Relaxed structures from a DFT study of these cases:
- tricarbonyl(trimethylenemethane)ruthenium adsorbed on a full inhibitor layer of trimethoxy(propyl)silane (bound by Si(nPr)(OMe)3 → SiC5H13O2* + CH3O*; 1.7 per nm²) on bare TiN(100)
- the reaction [CH3O]* + Ru(tmm)(CO)3 → [CH3O]Ru(tmm)(CO)2* + CO (Ru(tmm)(CO)3 = tricarbonyl(trimethylenemethane)ruthenium) at a full inhibitor layer of trimethoxy(propyl)silane (bound by Si(nPr)(OMe)3 → SiC5H13O2* + CH3O*; 1.7 per nm²) on bare TiN(100)
- the reaction Ru(tmm)(CO)3 → Ru(tmm)(CO)2* + CO* (Ru(tmm)(CO)3 = tricarbonyl(trimethylenemethane)ruthenium) at a full inhibitor layer of trimethoxy(propyl)silane (bound by Si(nPr)(OMe)3 → SiC5H13O2* + CH3O*; 1.7 per nm²) on bare TiN(100)
- tricarbonyl(trimethylenemethane)ruthenium adsorbed on a full inhibitor layer of trimethoxy(propyl)silane (bound by Si(nPr)(OMe)3 → SiC5H13O2* + CH3O*; 1.7 per nm²), less one molecule per cell, on bare TiN(100)
- the reaction Ru(tmm)(CO)3 → Ru(tmm)(CO)2* + CO* (Ru(tmm)(CO)3 = tricarbonyl(trimethylenemethane)ruthenium) at a full inhibitor layer of trimethoxy(propyl)silane (bound by Si(nPr)(OMe)3 → SiC5H13O2* + CH3O*; 1.7 per nm²), less one molecule per cell, on bare TiN(100)
- the reaction [CH3O]* + Ru(tmm)(CO)3 → [CH3O]Ru(tmm)(CO)2* + CO (Ru(tmm)(CO)3 = tricarbonyl(trimethylenemethane)ruthenium) at a full inhibitor layer of trimethoxy(propyl)silane (bound by Si(nPr)(OMe)3 → SiC5H13O2* + CH3O*; 1.7 per nm²), less one molecule per cell, on bare TiN(100)

They can include metastable forms and reference structures, such as a clean host or a free molecule. Learned potentials proposed many of the starting structures, and made any amorphous part.

A slab (C25H54N80O12RuSi3Ti80), relaxed in r2SCAN+rVV10 with the first 80 atoms held:
255
Lattice="13.3585 0 0 0 13.3585 0 0 0 30" pbc="T T F"
N 0 0 6
N 6.679 0 6
Ti 4.676 0.668 6
Ti 11.355 0.668 6
N 2.672 1.336 6
N 9.351 1.336 6
Ti 0.668 2.004 6
Ti 7.347 2.004 6
N 5.343 2.672 6
N 12.023 2.672 6
Ti 3.34 3.34 6
Ti 10.019 3.34 6
N 1.336 4.008 6
N 8.015 4.008 6
Ti 6.011 4.676 6
Ti 12.691 4.676 6
N 4.008 5.343 6
N 10.687 5.343 6
Ti 2.004 6.011 6
Ti 8.683 6.011 6
N 0 6.679 6
N 6.679 6.679 6
Ti 4.676 7.347 6
Ti 11.355 7.347 6
N 2.672 8.015 6
N 9.351 8.015 6
Ti 0.668 8.683 6
Ti 7.347 8.683 6
N 5.343 9.351 6
N 12.023 9.351 6
Ti 3.34 10.019 6
Ti 10.019 10.019 6
N 1.336 10.687 6
N 8.015 10.687 6
Ti 6.011 11.355 6
Ti 12.691 11.355 6
N 4.008 12.023 6
N 10.687 12.023 6
Ti 2.004 12.691 6
Ti 8.683 12.691 6
Ti 0 0 8.112
Ti 6.679 0 8.112
N 4.676 0.668 8.112
N 11.355 0.668 8.112
Ti 2.672 1.336 8.112
Ti 9.351 1.336 8.112
N 0.668 2.004 8.112
N 7.347 2.004 8.112
Ti 5.343 2.672 8.112
Ti 12.023 2.672 8.112
N 3.34 3.34 8.112
N 10.019 3.34 8.112
Ti 1.336 4.008 8.112
Ti 8.015 4.008 8.112
N 6.011 4.676 8.112
N 12.691 4.676 8.112
Ti 4.008 5.343 8.112
Ti 10.687 5.343 8.112
N 2.004 6.011 8.112
N 8.683 6.011 8.112
Ti 0 6.679 8.112
Ti 6.679 6.679 8.112
N 4.676 7.347 8.112
N 11.355 7.347 8.112
Ti 2.672 8.015 8.112
Ti 9.351 8.015 8.112
N 0.668 8.683 8.112
N 7.347 8.683 8.112
Ti 5.343 9.351 8.112
Ti 12.023 9.351 8.112
N 3.34 10.019 8.112
N 10.019 10.019 8.112
Ti 1.336 10.687 8.112
Ti 8.015 10.687 8.112
N 6.011 11.355 8.112
N 12.691 11.355 8.112
Ti 4.008 12.023 8.112
Ti 10.687 12.023 8.112
N 2.004 12.691 8.112
N 8.683 12.691 8.112
Ti 3.344 10.002 10.142
N 6.683 0.001 10.24
Ti 11.344 0.643 10.202
Ti 4.658 0.693 10.231
N 9.347 1.335 10.228
Ti 0.698 1.994 10.198
Ti 7.338 1.995 10.2
N 5.344 2.673 10.244
N 12.037 2.663 10.233
Ti 3.347 3.33 10.221
Ti 10.017 3.332 10.226
N 1.337 4.01 10.23
N 8 4.001 10.234
Ti 5.972 4.669 10.212
Ti 12.69 4.695 10.216
N 10.689 5.348 10.229
Ti 2.024 6.028 10.241
Ti 8.689 6.004 10.22
N 0.007 6.675 10.23
N 6.671 6.677 10.228
Ti 4.654 7.354 10.222
Ti 11.365 7.353 10.199
N 9.352 8.021 10.24
Ti 0.662 8.668 10.249
Ti 7.328 8.691 10.227
N 5.333 9.355 10.248
Ti 10.044 10.037 10.208
N 1.341 10.688 10.245
N 8.021 10.687 10.23
Ti 12.67 11.341 10.23
Ti 6.006 11.365 10.238
N 4.005 12.017 10.237
Ti 2.019 12.71 10.203
Ti 8.708 12.688 10.211
N 0.001 13.355 10.229
N 2.67 1.341 10.263
N 4.003 5.344 10.265
N 2.67 8.026 10.253
N 12.024 9.346 10.25
N 10.691 12.022 10.26
Ti 9.455 1.316 12.217
Ti 12.044 2.682 12.206
Ti 1.353 4.004 12.213
Ti 8.038 4.095 12.209
Ti 10.656 5.244 12.207
Ti 6.662 6.661 12.211
Ti 9.241 8.026 12.219
Ti 1.279 10.714 12.223
Ti 8.044 10.701 12.212
Ti 4.013 12.107 12.212
Ti 13.343 13.353 12.212
N 0.652 2.006 12.34
Ti 5.208 2.714 12.283
N 3.319 3.34 12.346
N 6.027 4.671 12.316
Ti 0.087 6.634 12.267
N 4.678 7.369 12.319
Ti 2.626 7.917 12.309
Ti 5.485 9.345 12.303
Ti 12.048 9.462 12.295
N 10.011 10.004 12.328
N 1.997 12.691 12.319
N 8.691 12.697 12.327
Ti 6.675 13.237 12.267
N 4.672 0.665 12.355
N 11.369 0.682 12.356
N 10.022 3.327 12.398
N 12.684 4.657 12.366
N 2.001 5.995 12.41
N 8.677 6.007 12.4
N 0.656 8.691 12.36
N 7.359 8.681 12.411
N 6.016 11.352 12.389
N 12.709 11.368 12.394
Ti 2.623 1.308 12.513
Ti 4.014 5.377 12.477
Ti 10.68 12.015 12.515
N 7.393 2.022 12.659
N 11.295 7.308 12.655
N 3.307 10.116 12.793
Si 7.075 1.854 14.313
Si 11.609 7.377 14.319
O 2.571 1.339 14.417
O 4.22 5.433 14.397
Si 3.504 9.754 14.432
O 10.584 11.955 14.413
O 6.797 0.212 14.501
O 5.628 2.619 14.54
O 13.129 6.697 14.537
H 9.753 0.974 14.587
H 5.767 6.793 14.584
O 2.693 8.308 14.553
O 11.795 9.004 14.564
O 5.141 9.448 14.56
H 1.948 12.479 14.799
H 8.545 7.28 14.902
H 9.429 10.325 14.926
H 0.965 11.026 14.896
H 4.8 0.018 15.044
H 1.936 3.22 14.979
H 12.732 4.706 15.022
H 6.17 5.107 15.003
C 5.365 5.859 15.033
H 8.592 11.903 14.965
H 0.706 1.94 15.082
H 11.122 2.982 15.122
H 8.696 3.44 15.113
H 1.068 5.224 15.075
C 1.78 2.149 15.213
C 9.555 11.398 15.157
H 5.823 11.921 15.172
C 0.044 5.522 15.299
H 10.331 5.543 15.305
C 5.787 12.996 15.331
H 6.987 9.681 15.41
C 9.6 1.515 15.535
C 8.384 2.453 15.487
H 2.761 6.508 15.512
C 1.668 11.657 15.461
H 4.168 3.585 15.566
C 10.485 6.597 15.584
C 5.98 9.378 15.704
H 12.152 10.679 15.66
C 4.908 2.814 15.761
C 9.127 7.258 15.833
C 2.59 7.553 15.759
C 12.251 9.601 15.777
C 2.925 10.853 15.824
H 11.734 1.519 15.914
C 10.899 2.223 15.881
H 13.293 9.328 15.962
H 4.412 1.893 16.06
H 5.176 6.1 16.095
H 9.273 8.302 16.13
H 6.012 8.357 16.085
H 9.403 0.708 16.245
H 1.6 7.701 16.195
H 3.709 11.536 16.166
H 9.758 11.479 16.237
H 2.023 2.018 16.28
H 13.31 5.739 16.367
H 0.056 12.782 16.379
H 5.985 13.22 16.384
H 7.995 2.628 16.496
H 5.595 3.15 16.545
H 11.046 6.56 16.529
H 3.351 7.872 16.476
H 5.615 10.04 16.494
H 8.134 5.49 16.596
H 11.636 9.263 16.616
H 2.713 10.197 16.68
C 0.947 12.223 16.676
H 10.833 2.732 16.848
C 8.336 6.519 16.907
H 7.377 6.998 17.114
H 1.995 4.639 17.151
H 1.603 12.902 17.226
H 3.781 5.008 17.329
H 0.635 11.431 17.364
C 2.838 4.785 17.812
H 8.899 6.479 17.843
O 13.256 7.447 18.471
C 0.844 6.956 18.897
O 4.431 8.278 18.905
H 0.691 3.857 19.084
C 2.842 4.122 19.078
C 3.653 7.479 19.172
H 4.89 4.689 19.51
Ru 2.403 6.095 19.585
C 1.563 4.014 19.706
C 3.921 4.478 19.945
H 1.506 3.623 20.715
H 3.923 4.101 20.96
C 2.129 6.568 21.419
O 1.971 6.81 22.526

A slab (C25H54N80O12RuSi3Ti80), relaxed in r2SCAN+rVV10 with the first 80 atoms held:
255
Lattice="13.3585 0 0 0 13.3585 0 0 0 30" pbc="T T F"
N 0 0 6
N 6.679 0 6
Ti 4.676 0.668 6
Ti 11.355 0.668 6
N 2.672 1.336 6
N 9.351 1.336 6
Ti 0.668 2.004 6
Ti 7.347 2.004 6
N 5.343 2.672 6
N 12.023 2.672 6
Ti 3.34 3.34 6
Ti 10.019 3.34 6
N 1.336 4.008 6
N 8.015 4.008 6
Ti 6.011 4.676 6
Ti 12.691 4.676 6
N 4.008 5.343 6
N 10.687 5.343 6
Ti 2.004 6.011 6
Ti 8.683 6.011 6
N 0 6.679 6
N 6.679 6.679 6
Ti 4.676 7.347 6
Ti 11.355 7.347 6
N 2.672 8.015 6
N 9.351 8.015 6
Ti 0.668 8.683 6
Ti 7.347 8.683 6
N 5.343 9.351 6
N 12.023 9.351 6
Ti 3.34 10.019 6
Ti 10.019 10.019 6
N 1.336 10.687 6
N 8.015 10.687 6
Ti 6.011 11.355 6
Ti 12.691 11.355 6
N 4.008 12.023 6
N 10.687 12.023 6
Ti 2.004 12.691 6
Ti 8.683 12.691 6
Ti 0 0 8.112
Ti 6.679 0 8.112
N 4.676 0.668 8.112
N 11.355 0.668 8.112
Ti 2.672 1.336 8.112
Ti 9.351 1.336 8.112
N 0.668 2.004 8.112
N 7.347 2.004 8.112
Ti 5.343 2.672 8.112
Ti 12.023 2.672 8.112
N 3.34 3.34 8.112
N 10.019 3.34 8.112
Ti 1.336 4.008 8.112
Ti 8.015 4.008 8.112
N 6.011 4.676 8.112
N 12.691 4.676 8.112
Ti 4.008 5.343 8.112
Ti 10.687 5.343 8.112
N 2.004 6.011 8.112
N 8.683 6.011 8.112
Ti 0 6.679 8.112
Ti 6.679 6.679 8.112
N 4.676 7.347 8.112
N 11.355 7.347 8.112
Ti 2.672 8.015 8.112
Ti 9.351 8.015 8.112
N 0.668 8.683 8.112
N 7.347 8.683 8.112
Ti 5.343 9.351 8.112
Ti 12.023 9.351 8.112
N 3.34 10.019 8.112
N 10.019 10.019 8.112
Ti 1.336 10.687 8.112
Ti 8.015 10.687 8.112
N 6.011 11.355 8.112
N 12.691 11.355 8.112
Ti 4.008 12.023 8.112
Ti 10.687 12.023 8.112
N 2.004 12.691 8.112
N 8.683 12.691 8.112
N 6.682 0.002 10.241
Ti 11.346 0.643 10.195
Ti 4.66 0.694 10.23
N 9.347 1.335 10.227
Ti 0.698 1.995 10.192
Ti 7.338 1.996 10.202
N 5.344 2.673 10.248
N 12.036 2.666 10.227
Ti 3.348 3.329 10.224
Ti 10.017 3.336 10.22
N 1.338 4.01 10.229
N 8 4.002 10.234
Ti 5.969 4.667 10.216
Ti 12.692 4.699 10.213
N 10.69 5.349 10.227
Ti 2.026 6.025 10.242
Ti 8.689 6.005 10.219
N 0.008 6.675 10.229
N 6.672 6.675 10.229
Ti 4.656 7.346 10.223
Ti 11.365 7.353 10.201
N 9.355 8.021 10.238
Ti 0.658 8.666 10.247
Ti 7.333 8.689 10.225
N 5.339 9.351 10.236
Ti 3.347 10.003 10.176
Ti 10.044 10.036 10.21
N 1.337 10.688 10.242
N 8.022 10.687 10.23
Ti 12.666 11.342 10.231
Ti 6.008 11.366 10.233
N 4.005 12.02 10.234
Ti 2.017 12.71 10.201
Ti 8.703 12.689 10.21
N 0.001 13.354 10.223
N 2.669 1.34 10.263
N 4.002 5.341 10.268
N 2.67 8.022 10.253
N 12.022 9.346 10.251
N 10.687 12.024 10.26
Ti 9.455 1.322 12.207
Ti 12.046 2.687 12.196
Ti 1.353 4.004 12.213
Ti 8.039 4.096 12.21
Ti 10.658 5.246 12.206
Ti 6.663 6.656 12.211
Ti 9.247 8.025 12.219
Ti 1.27 10.711 12.214
Ti 8.05 10.7 12.21
Ti 4.016 12.12 12.207
Ti 13.343 13.355 12.205
N 11.37 0.692 12.328
N 0.644 2.008 12.322
Ti 5.208 2.708 12.295
N 6.024 4.672 12.33
Ti 0.091 6.632 12.268
N 4.679 7.358 12.326
Ti 2.626 7.925 12.301
Ti 5.496 9.336 12.282
Ti 12.037 9.466 12.297
N 10.01 10.012 12.35
N 1.996 12.68 12.328
N 8.685 12.699 12.339
Ti 6.67 13.235 12.271
N 4.669 0.67 12.357
N 3.318 3.334 12.351
N 10.025 3.331 12.39
N 12.686 4.657 12.362
N 2.003 5.995 12.412
N 8.681 6.009 12.398
N 0.654 8.693 12.356
N 7.367 8.677 12.406
N 6.017 11.349 12.384
N 12.704 11.369 12.391
Ti 2.611 1.304 12.514
Ti 4.009 5.376 12.506
Ti 10.673 12.029 12.501
N 7.409 2.026 12.651
N 11.311 7.312 12.651
N 3.332 10.089 12.698
Si 7.124 1.834 14.311
Si 11.614 7.357 14.317
O 2.446 1.32 14.4
O 4.154 5.406 14.437
Si 3.561 9.824 14.353
O 10.734 12.189 14.412
O 6.808 0.206 14.518
O 5.662 2.591 14.508
O 13.131 6.676 14.524
O 5.167 9.382 14.484
O 2.634 8.476 14.6
O 11.783 8.973 14.616
H 10.205 2.045 14.662
H 5.797 6.65 14.668
H 8.528 7.179 14.819
H 1.675 12.302 14.849
H 11.995 0.412 14.86
H 1.923 3.25 14.916
H 12.724 12.155 14.959
H 8.504 12.463 15.04
H 0.623 2.039 15.057
H 12.842 4.679 15.056
H 6.055 4.946 15.114
H 1.147 5.307 15.146
C 5.309 5.755 15.109
C 11.795 12.718 15.132
C 1.71 2.195 15.174
H 10.3 5.507 15.215
C 0.098 5.542 15.328
H 7.002 9.117 15.329
H 6.916 11.686 15.281
H 8.368 3.581 15.398
C 7.471 12.62 15.363
C 10.461 6.547 15.537
H 3.99 11.951 15.478
C 9.718 1.909 15.637
C 8.307 2.498 15.585
H 4.102 3.255 15.628
C 5.964 9.226 15.646
C 3.28 11.126 15.645
H 4.388 1.501 15.727
C 4.863 2.481 15.689
H 2.837 6.752 15.677
H 1.141 10.85 15.697
C 1.858 11.679 15.73
H 9.676 0.831 15.8
C 9.103 7.222 15.753
C 2.506 7.778 15.835
C 11.74 9.59 15.9
H 10.979 10.369 15.879
H 9.245 8.284 15.98
H 1.46 7.797 16.147
H 12.709 10.037 16.123
H 1.951 2.071 16.241
H 5.1 6.017 16.164
H 5.664 8.331 16.196
H 11.593 12.698 16.215
H 5.872 10.097 16.3
H 13.324 5.778 16.387
H 7.446 12.964 16.401
H 10.67 3.636 16.544
H 10.986 6.464 16.499
H 7.83 2.41 16.572
H 5.489 2.649 16.569
H 8.129 5.5 16.641
H 3.114 8.247 16.615
H 3.566 10.691 16.615
H 11.594 2.136 16.713
C 10.585 2.558 16.709
H 11.507 8.852 16.674
H 3.278 4.976 16.805
C 8.308 6.553 16.868
H 7.336 7.026 17.018
C 1.635 12.511 16.985
H 0.641 12.964 16.997
H 2.369 13.318 17.033
H 1.884 3.962 17.428
C 2.64 4.709 17.638
H 10.152 2.412 17.702
H 8.852 6.596 17.815
H 1.745 11.905 17.889
H 4.166 6.815 18.255
O 6.577 4.07 18.524
C 2.381 5.655 18.677
C 5.5 4.147 18.909
C 3.483 6.495 19.033
Ru 3.719 4.335 19.571
H 0.86 4.406 19.591
O 3.023 1.361 19.685
C 3.305 2.47 19.665
C 1.634 5.14 19.783
H 3.383 7.157 19.885
H 1.495 5.763 20.657
C 4.219 4.571 21.401
O 4.482 4.743 22.501

A slab (C25H54N80O12RuSi3Ti80), relaxed in r2SCAN+rVV10 with the first 80 atoms held:
255
Lattice="13.3585 0 0 0 13.3585 0 0 0 30" pbc="T T F"
N 0 0 6
N 6.679 0 6
Ti 4.676 0.668 6
Ti 11.355 0.668 6
N 2.672 1.336 6
N 9.351 1.336 6
Ti 0.668 2.004 6
Ti 7.347 2.004 6
N 5.343 2.672 6
N 12.023 2.672 6
Ti 3.34 3.34 6
Ti 10.019 3.34 6
N 1.336 4.008 6
N 8.015 4.008 6
Ti 6.011 4.676 6
Ti 12.691 4.676 6
N 4.008 5.343 6
N 10.687 5.343 6
Ti 2.004 6.011 6
Ti 8.683 6.011 6
N 0 6.679 6
N 6.679 6.679 6
Ti 4.676 7.347 6
Ti 11.355 7.347 6
N 2.672 8.015 6
N 9.351 8.015 6
Ti 0.668 8.683 6
Ti 7.347 8.683 6
N 5.343 9.351 6
N 12.023 9.351 6
Ti 3.34 10.019 6
Ti 10.019 10.019 6
N 1.336 10.687 6
N 8.015 10.687 6
Ti 6.011 11.355 6
Ti 12.691 11.355 6
N 4.008 12.023 6
N 10.687 12.023 6
Ti 2.004 12.691 6
Ti 8.683 12.691 6
Ti 0 0 8.112
Ti 6.679 0 8.112
N 4.676 0.668 8.112
N 11.355 0.668 8.112
Ti 2.672 1.336 8.112
Ti 9.351 1.336 8.112
N 0.668 2.004 8.112
N 7.347 2.004 8.112
Ti 5.343 2.672 8.112
Ti 12.023 2.672 8.112
N 3.34 3.34 8.112
N 10.019 3.34 8.112
Ti 1.336 4.008 8.112
Ti 8.015 4.008 8.112
N 6.011 4.676 8.112
N 12.691 4.676 8.112
Ti 4.008 5.343 8.112
Ti 10.687 5.343 8.112
N 2.004 6.011 8.112
N 8.683 6.011 8.112
Ti 0 6.679 8.112
Ti 6.679 6.679 8.112
N 4.676 7.347 8.112
N 11.355 7.347 8.112
Ti 2.672 8.015 8.112
Ti 9.351 8.015 8.112
N 0.668 8.683 8.112
N 7.347 8.683 8.112
Ti 5.343 9.351 8.112
Ti 12.023 9.351 8.112
N 3.34 10.019 8.112
N 10.019 10.019 8.112
Ti 1.336 10.687 8.112
Ti 8.015 10.687 8.112
N 6.011 11.355 8.112
N 12.691 11.355 8.112
Ti 4.008 12.023 8.112
Ti 10.687 12.023 8.112
N 2.004 12.691 8.112
N 8.683 12.691 8.112
N -0.001 -0.001 10.238
N 6.688 0.004 10.24
Ti 4.667 0.693 10.225
Ti 11.357 0.679 10.229
N 9.346 1.339 10.248
Ti 0.663 2.003 10.23
Ti 7.337 1.997 10.175
N 5.347 2.674 10.247
N 12.034 2.665 10.216
Ti 3.345 3.322 10.219
Ti 10.05 3.324 10.244
N 1.335 4.008 10.24
N 8.006 4 10.243
Ti 5.966 4.671 10.209
Ti 12.678 4.658 10.24
N 10.689 5.346 10.24
Ti 2.023 6.026 10.234
Ti 8.687 6.006 10.221
N 0.007 6.666 10.23
N 6.672 6.677 10.229
Ti 4.657 7.351 10.219
Ti 11.368 7.353 10.207
N 2.67 8.022 10.249
N 9.354 8.018 10.239
Ti 0.662 8.674 10.239
Ti 7.333 8.69 10.228
N 12.022 9.348 10.237
N 5.337 9.354 10.241
Ti 3.344 10.001 10.161
Ti 10.041 10.03 10.209
N 1.337 10.694 10.242
N 8.021 10.69 10.229
Ti 12.661 11.347 10.225
Ti 6.007 11.369 10.234
N 4.004 12.02 10.229
Ti 2.017 12.718 10.198
Ti 8.713 12.69 10.21
N 2.666 1.341 10.255
N 4 5.341 10.263
N 10.688 12.027 10.254
Ti 9.439 1.314 12.237
Ti 1.36 3.998 12.226
Ti 8.034 4.09 12.223
Ti 10.654 5.262 12.222
Ti 6.659 6.661 12.211
Ti 9.241 8.023 12.225
Ti 1.279 10.71 12.21
Ti 8.046 10.704 12.211
Ti 4.011 12.108 12.202
Ti 13.344 13.35 12.228
N 11.351 0.644 12.317
N 4.677 0.666 12.336
N 0.692 1.994 12.325
Ti 5.212 2.717 12.293
N 3.323 3.335 12.35
N 6.02 4.674 12.317
N 12.698 4.694 12.347
Ti 0.092 6.632 12.264
N 4.68 7.369 12.313
Ti 2.633 7.922 12.3
Ti 5.482 9.352 12.291
Ti 12.039 9.462 12.279
N 10.008 10.009 12.33
N 1.995 12.677 12.318
N 8.688 12.699 12.338
Ti 6.671 13.239 12.275
Ti 12.029 2.684 12.396
N 9.979 3.355 12.36
N 2.004 5.996 12.398
N 8.673 6.009 12.4
N 0.661 8.695 12.352
N 7.357 8.684 12.408
N 6.015 11.356 12.378
N 12.708 11.364 12.388
Ti 2.63 1.303 12.513
Ti 4.008 5.377 12.49
Ti 10.677 12.029 12.535
N 11.311 7.325 12.65
N 7.397 2.04 12.736
N 3.313 10.088 12.75
Si 11.67 7.428 14.31
O 2.583 1.129 14.391
Si 7.011 1.822 14.375
C 11.788 2.499 14.421
O 4.185 5.457 14.382
Si 3.511 9.776 14.403
O 10.627 12.02 14.418
O 6.709 0.171 14.473
O 5.564 2.61 14.544
O 13.175 6.734 14.535
O 11.865 9.067 14.519
O 5.152 9.484 14.518
H 5.732 6.797 14.634
O 2.724 8.328 14.586
H 9.006 8.17 14.811
H 0.938 13.298 14.829
H 6.115 5.099 15.015
H 9.292 10.54 14.964
H 4.726 0.053 15.069
H 0.728 1.683 15.108
H 8.307 4.316 15.067
H 12.671 4.788 15.123
H 1.043 5.185 15.09
H 10.21 5.681 15.057
C 5.321 5.858 15.058
H 5.669 11.901 15.098
C 1.458 0.866 15.159
H 6.874 8.612 15.157
H 8.744 12.213 15.247
C 0.05 5.564 15.337
H 0.39 9.46 15.258
C 9.626 11.552 15.258
H 3.112 12.024 15.254
C 5.697 12.969 15.306
H 12.535 10.781 15.387
H 9.123 1.636 15.468
O 11.487 2.306 15.544
C 10.454 6.665 15.479
C 12.707 9.708 15.478
H 4.154 3.651 15.6
H 2.691 6.542 15.581
C 6.091 9.25 15.559
C 8.225 2.22 15.709
C 4.757 2.756 15.731
H 8.301 6.84 15.697
C 9.175 7.498 15.67
C 2.947 11.022 15.67
H 4.095 1.9 15.831
C 2.599 7.6 15.811
H 1.855 10.944 15.75
C 8.596 3.697 15.933
H 6.54 10.193 15.881
H 9.681 3.775 16.001
H 5.108 6.062 16.119
H 1.728 0.716 16.212
H 1.631 7.819 16.267
H 9.987 11.484 16.295
H 0.022 5.828 16.397
H 5.626 8.756 16.414
H 5.939 13.135 16.362
H 10.908 6.451 16.453
H 3.396 7.876 16.506
H 12.456 9.376 16.49
H 7.86 1.779 16.647
H 5.408 2.854 16.603
H 12.097 13.009 16.734
C 9.246 8.337 16.938
H 10.108 9.007 16.912
H 4.655 10.997 17.007
H 8.357 8.957 17.072
C 3.566 10.937 17.075
H 6.895 4.309 17.153
C 7.985 4.287 17.197
H 8.335 5.307 17.367
H 9.9 0.525 17.453
C 0.508 2.972 17.488
O 1.595 3.364 17.473
H 3.346 9.963 17.523
C 12.535 0.105 17.619
H 3.294 13.025 17.592
Ru 12.117 2.32 17.682
H 9.348 7.692 17.814
H 0.202 13.204 17.848
C 3.067 12.038 18.002
H 8.28 3.694 18.066
H 1.984 11.974 18.129
C 11.428 3.979 18.221
C 10.387 0.996 18.299
O 11.032 4.978 18.647
C 11.687 0.552 18.671
H 3.525 11.967 18.99
H 9.743 1.426 19.056
C 12.349 1.414 19.626
H 0.017 1.191 19.894
H 11.754 1.866 20.411
